Relaxed crystal structures

Rb2PuCl5 (Pnma), relaxed in r2SCAN+rVV10:
{"group": "Pnma", "cell": {"a": 12.87, "b": 8.952, "c": 8.043}, "sites": [["Rb", "8d", 0.1686, 0.0081, 0.065], ["Pu", "4c", 0.0035, 0.25, 0.5659], ["Cl", "4c", 0.0089, 0.25, 0.9129], ["Cl", "4c", 0.1835, 0.25, 0.3865], ["Cl", "4c", 0.2981, 0.25, 0.8479], ["Cl", "8d", 0.0707, 0.541, 0.6691]]}

V5As3 (Pnma), no spin, relaxed in r2SCAN+rVV10:
{"group": "Pnma", "cell": {"a": 9.318, "b": 7.482, "c": 6.431}, "sites": [["V", "8d", 0.0769, 0.5568, 0.7094], ["V", "4c", -0.0116, 0.25, 0.9672], ["V", "4c", 0.2243, 0.25, 0.3549], ["V", "4c", 0.2476, 0.25, 0.7962], ["As", "8d", 0.1711, 0.0181, 0.0761], ["As", "4c", 1.0077, 0.25, 0.5784]]}

Cr5As3 (Pnma), relaxed in r2SCAN+rVV10:
{"group": "Pnma", "cell": {"a": 9.563, "b": 7.628, "c": 6.824}, "sites": [["Cr", "8d", 0.0663, 0.5564, 0.7085], ["Cr", "4c", 0.9883, 0.25, 0.9638], ["Cr", "4c", 0.211, 0.25, 0.3499], ["Cr", "4c", 0.2528, 0.25, 0.7921], ["As", "8d", 0.1748, 0.0204, 0.065], ["As", "4c", 1.0036, 0.25, 0.5831]]}

Ca5Sb3 (Pnma), relaxed in r2SCAN+rVV10:
{"group": "Pnma", "cell": {"a": 12.514, "b": 9.517, "c": 8.252}, "sites": [["Ca", "8d", 0.0767, 0.5422, 0.6928], ["Ca", "4c", 0.995, 0.25, 0.9643], ["Ca", "4c", 0.2086, 0.25, 0.3476], ["Ca", "4c", 0.2723, 0.25, 0.8192], ["Sb", "8d", 0.1711, 0.0125, 0.063], ["Sb", "4c", 0.016, 0.25, 0.5771]]}

IrPt2Zn5 (Pnma), relaxed in r2SCAN+rVV10:
{"group": "Pnma", "cell": {"a": 8.688, "b": 5.701, "c": 8.911}, "sites": [["Ir", "4c", -0.0093, 0.25, 0.0005], ["Pt", "4c", 0.0087, 0.25, 0.4985], ["Zn", "8d", 0.0011, -0.0036, 0.2468], ["Pt", "4c", 0.2516, 0.25, 0.2124], ["Zn", "4c", 0.2498, 0.25, 0.6815], ["Zn", "8d", 0.2534, 0.981, 0.4508]]}

NiPtZn2 (Pnma), relaxed in r2SCAN+rVV10:
{"group": "Pnma", "cell": {"a": 8.5, "b": 5.624, "c": 8.546}, "sites": [["Ni", "4c", -0.0021, 0.25, 0.0038], ["Pt", "4c", 1.0009, 0.25, 0.5003], ["Zn", "8d", -0.0144, -0.013, 0.2397], ["Pt", "4c", 0.2345, 0.25, 0.2329], ["Ni", "4c", 0.2663, 0.25, 0.7282], ["Zn", "8d", 0.2601, 0.998, 0.4825]]}

NiPtZn2 (Pbcm), no spin, relaxed in r2SCAN+rVV10:
{"group": "Pbcm", "cell": {"a": 5.246, "b": 4.686, "c": 8.461}, "sites": [["Ni", "4c", 0.1063, 0.25, 0], ["Pt", "4d", 0.355, 0.07, 0.25], ["Zn", "4c", 0.6261, 0.25, 0], ["Zn", "4d", 0.1298, 0.5625, 0.25]]}

Rh3Zn5 (Pnma), relaxed in r2SCAN+rVV10:
{"group": "Pnma", "cell": {"a": 5.137, "b": 8.248, "c": 10.011}, "sites": [["Rh", "8d", 0.3374, -0.002, 0.3632], ["Zn", "8d", 0.3291, -0.0152, 0.1097], ["Rh", "4c", 0.4727, 0.25, 0.0189], ["Zn", "4c", 0.4778, 0.25, 0.5032], ["Zn", "4c", 0.6329, 0.25, 0.26], ["Zn", "4c", 0.4123, 0.25, 0.7611]]}

NiIr2Zn5 (Pbam), relaxed in r2SCAN+rVV10:
{"group": "Pbam", "cell": {"a": 5.202, "b": 10.391, "c": 3.838}, "sites": [["Ni", "2a", 0, 0, 0], ["Ir", "4h", 0.2235, 0.3662, 0.5], ["Zn", "2c", 0, 0.5, 0], ["Zn", "4g", 0.0251, 0.7563, 0], ["Zn", "4h", 0.2198, 0.1126, 0.5]]}

CoIr2Zn5 (Pbam), relaxed in r2SCAN+rVV10:
{"group": "Pbam", "cell": {"a": 5.186, "b": 10.338, "c": 3.915}, "sites": [["Co", "2a", 0, 0, 0], ["Ir", "4h", 0.2058, 0.3633, 0.5], ["Zn", "2c", 0, 0.5, 0], ["Zn", "4g", 0.0471, 0.7549, 0], ["Zn", "4h", 0.2057, 0.1108, 0.5]]}

RuRh2Zn5 (Pnma), relaxed in r2SCAN+rVV10:
{"group": "Pnma", "cell": {"a": 5.139, "b": 8.322, "c": 9.938}, "sites": [["Rh", "8d", 0.3417, 0.9972, 0.365], ["Zn", "8d", 0.3341, 0.9838, 0.111], ["Ru", "4c", 0.4721, 0.25, 0.0194], ["Zn", "4c", 0.4765, 0.25, 0.5018], ["Zn", "4c", 0.6512, 0.25, 0.2602], ["Zn", "4c", 0.3986, 0.25, 0.7599]]}

Rh2IrZn5 (Pnma), relaxed in r2SCAN+rVV10:
{"group": "Pnma", "cell": {"a": 5.147, "b": 8.266, "c": 10.038}, "sites": [["Rh", "8d", 0.3329, 0.9965, 0.3644], ["Zn", "8d", 0.325, 0.9828, 0.1114], ["Ir", "4c", 0.4718, 0.25, 0.0213], ["Zn", "4c", 0.4763, 0.25, 0.5028], ["Zn", "4c", 0.6387, 0.25, 0.2613], ["Zn", "4c", 0.4185, 0.25, 0.7619]]}

Rh3Zn5 (Cmmm), relaxed in r2SCAN+rVV10:
{"group": "Cmmm", "cell": {"a": 8.133, "b": 6.286, "c": 4.139}, "sites": [["Rh", "2a", 0, 0, 0], ["Rh", "4h", 0.2704, 0, 0.5], ["Zn", "2b", 0.5, 0, 0], ["Zn", "4e", 0.25, 0.25, 0], ["Zn", "4j", 0, 0.226, 0.5]]}

Rh3Zn5 (Im-3m), relaxed in r2SCAN+rVV10:
{"group": "Im-3m", "cell": {"a": 5.953}, "sites": [["Zn", "2a", 0, 0, 0], ["Rh", "6b", 0, 0.5, 0.5], ["Zn", "8c", 0.25, 0.25, 0.25]]}
